Relaxed point defects in NiCe4Sb4 (I-42m)

Each is one defect in a periodic cell, named by the atoms that it adds and removes. Nearby atoms may have rearranged, and its site needn't be the most stable one. Unless it was free, the lattice is the bulk crystal's, which may come from another functional.

One Ce vacancy (Ce23Ni6Sb24, net moment 20.2 μB), relaxed in r2SCAN:
53
Lattice="3.2478 -9.7435 -6.4997 3.2478 9.7435 -6.4997 19.4869 -12.9913 -12.9994" pbc="T T T"
Sb 24.388 -11.469 -24.452
Ce 21.05 -8.045 -21.154
Sb 21.212 -11.272 -21.065
Ni 22.714 -16.223 -19.511
Sb 21.195 -14.707 -17.938
Sb 17.767 -11.282 -17.94
Sb 21.197 -8.217 -17.926
Ce 14.483 -5 -17.851
Sb 17.744 -4.786 -17.934
Ce 21.073 -17.957 -17.845
Ce 17.939 -14.537 -17.828
Ce 21.04 -11.439 -17.834
Ce 17.931 -8.048 -17.836
Ce 21.037 -4.937 -17.813
Ce 14.676 -14.681 -14.656
Ce 17.798 -11.27 -14.651
Ce 14.631 -8.195 -14.695
Ce 11.294 -4.854 -14.695
Ce 17.782 -4.792 -14.667
Ce 14.696 -1.702 -14.672
Sb 14.51 -11.457 -14.575
Sb 17.934 -8.017 -14.567
Sb 14.517 -4.97 -14.563
Sb 11.47 -1.549 -14.568
Sb 17.981 -14.492 -14.529
Sb 11.456 -8.033 -14.517
Ni 12.979 -13 -13.019
Ni 12.998 -6.489 -12.98
Ni 13.009 -0.014 -13.017
Ni 6.584 0.093 -12.896
Sb 8.01 -1.591 -11.451
Sb 11.45 -11.48 -11.443
Sb 8.024 -8.031 -11.435
Sb 14.539 -8.023 -11.433
Sb 11.461 -4.952 -11.433
Sb 11.498 1.514 -11.439
Ce 14.679 -11.3 -11.346
Ce 11.299 -8.194 -11.333
Ce 8.189 -4.803 -11.336
Ce 11.272 -1.66 -11.347
Ce 8.046 -1.524 -8.191
Ce 4.98 1.558 -8.192
Sb 4.759 -8.23 -8.11
Sb 11.279 -8.21 -8.067
Ce 8.017 -8.063 -8.118
Ce 4.923 -4.975 -8.114
Sb 8.195 -4.787 -8.063
Sb 4.774 -1.717 -8.07
Sb 4.79 4.776 -8.076
Ni 3.258 3.26 -6.51
Sb 4.762 -4.738 -4.938
Ce 4.941 -1.553 -4.84
Ce 1.72 -1.685 -1.65

One Ni vacancy (Ce24Ni5Sb24, net moment 23.5 μB), relaxed in r2SCAN:
53
Lattice="3.2478 -9.7435 -6.4997 3.2478 9.7435 -6.4997 19.4869 -12.9913 -12.9994" pbc="T T T"
Sb 24.396 -11.391 -24.383
Ce 21.029 -8.06 -21.174
Sb 21.189 -11.282 -21.058
Ni 22.732 -9.73 -19.5
Sb 21.199 -14.685 -17.912
Ce 17.925 -14.554 -17.851
Sb 17.783 -11.279 -17.905
Sb 21.201 -8.167 -17.948
Ce 21.095 -4.879 -17.883
Sb 17.798 -4.784 -17.934
Ce 21.033 -17.902 -17.822
Ce 21.051 -11.41 -17.843
Ce 17.931 -8.05 -17.833
Ce 14.55 -4.955 -17.839
Ce 14.676 -14.703 -14.669
Ce 14.688 -8.204 -14.67
Ce 11.29 -4.803 -14.672
Ce 17.801 -4.81 -14.66
Sb 17.901 -14.575 -14.615
Ce 17.85 -11.344 -14.61
Sb 17.958 -8.049 -14.558
Sb 14.525 -4.971 -14.573
Ce 14.67 -1.704 -14.648
Sb 11.432 -1.536 -14.556
Sb 14.562 -11.469 -14.549
Ni 12.999 -12.998 -12.995
Ni 12.983 -6.508 -13.013
Ni 12.992 -0.013 -12.991
Sb 11.451 -11.469 -11.424
Ce 11.297 -8.2 -11.353
Sb 8.036 -8.034 -11.437
Sb 14.521 -8.035 -11.447
Sb 11.454 -4.973 -11.446
Sb 8.09 -1.583 -11.381
Sb 11.437 1.523 -11.438
Ce 8.141 1.647 -11.386
Ce 14.671 -11.294 -11.323
Ce 8.198 -4.811 -11.329
Ce 11.321 -1.711 -11.317
Ce 8.065 -8.048 -8.169
Ce 4.951 -4.91 -8.181
Ce 4.933 1.58 -8.155
Sb 11.278 -8.223 -8.067
Sb 4.84 -8.143 -8.113
Sb 8.211 -4.787 -8.059
Sb 4.789 -1.694 -8.085
Ce 8.072 -1.561 -8.149
Sb 8.208 1.71 -8.095
Sb 4.776 4.823 -8.055
Ni 3.248 -3.233 -6.5
Sb 4.781 -4.802 -4.945
Ce 4.934 -1.563 -4.836
Ce 1.644 -1.631 -1.612

One Sb vacancy (Ce24Ni6Sb23, net moment 25.1 μB), relaxed in r2SCAN:
53
Lattice="3.2478 -9.7435 -6.4997 3.2478 9.7435 -6.4997 19.4869 -12.9913 -12.9994" pbc="T T T"
Sb 24.414 -11.449 -24.438
Ce 21.007 -8.159 -21.174
Sb 21.187 -11.301 -21.075
Ni 22.723 -16.23 -19.504
Ni 22.717 -9.734 -19.515
Sb 21.189 -8.171 -17.963
Sb 17.807 -4.797 -17.96
Sb 21.179 -14.69 -17.919
Ce 17.921 -14.559 -17.935
Sb 17.78 -11.301 -17.914
Ce 21.032 -17.914 -17.834
Ce 21.036 -11.431 -17.845
Ce 17.933 -8.055 -17.847
Ce 14.547 -4.951 -17.846
Ce 21.072 -4.907 -17.786
Ce 14.577 -14.723 -14.674
Ce 14.678 -8.207 -14.667
Ce 11.285 -4.81 -14.669
Ce 17.795 -4.82 -14.668
Ce 14.666 -1.709 -14.667
Sb 14.56 -11.498 -14.571
Ce 17.819 -11.25 -14.64
Sb 17.944 -8.052 -14.569
Sb 11.448 -8.04 -14.567
Sb 14.524 -4.972 -14.587
Sb 11.435 -1.543 -14.565
Ni 12.996 -13.014 -13.012
Ni 12.994 -6.496 -13.006
Ni 12.993 -0.019 -12.995
Ni 6.616 0.125 -12.875
Sb 11.448 -11.468 -11.435
Sb 8.023 -8.034 -11.437
Sb 14.519 -8.028 -11.424
Sb 11.461 -4.972 -11.424
Ce 8.175 -4.811 -11.35
Sb 8.034 -1.565 -11.438
Sb 11.454 1.524 -11.435
Ce 14.672 -11.315 -11.347
Ce 11.287 -8.202 -11.345
Ce 11.312 -1.708 -11.331
Ce 8.203 1.708 -11.323
Ce 8.044 -8.063 -8.164
Ce 4.929 -4.931 -8.166
Ce 8.058 -1.558 -8.158
Ce 4.936 1.566 -8.159
Sb 4.774 -8.209 -8.103
Sb 11.268 -8.226 -8.075
Sb 8.188 -4.795 -8.078
Sb 4.786 -1.703 -8.079
Sb 4.746 4.822 -8.074
Sb 4.78 -4.783 -4.939
Ce 4.934 -1.556 -4.845
Ce 1.74 -1.663 -1.641
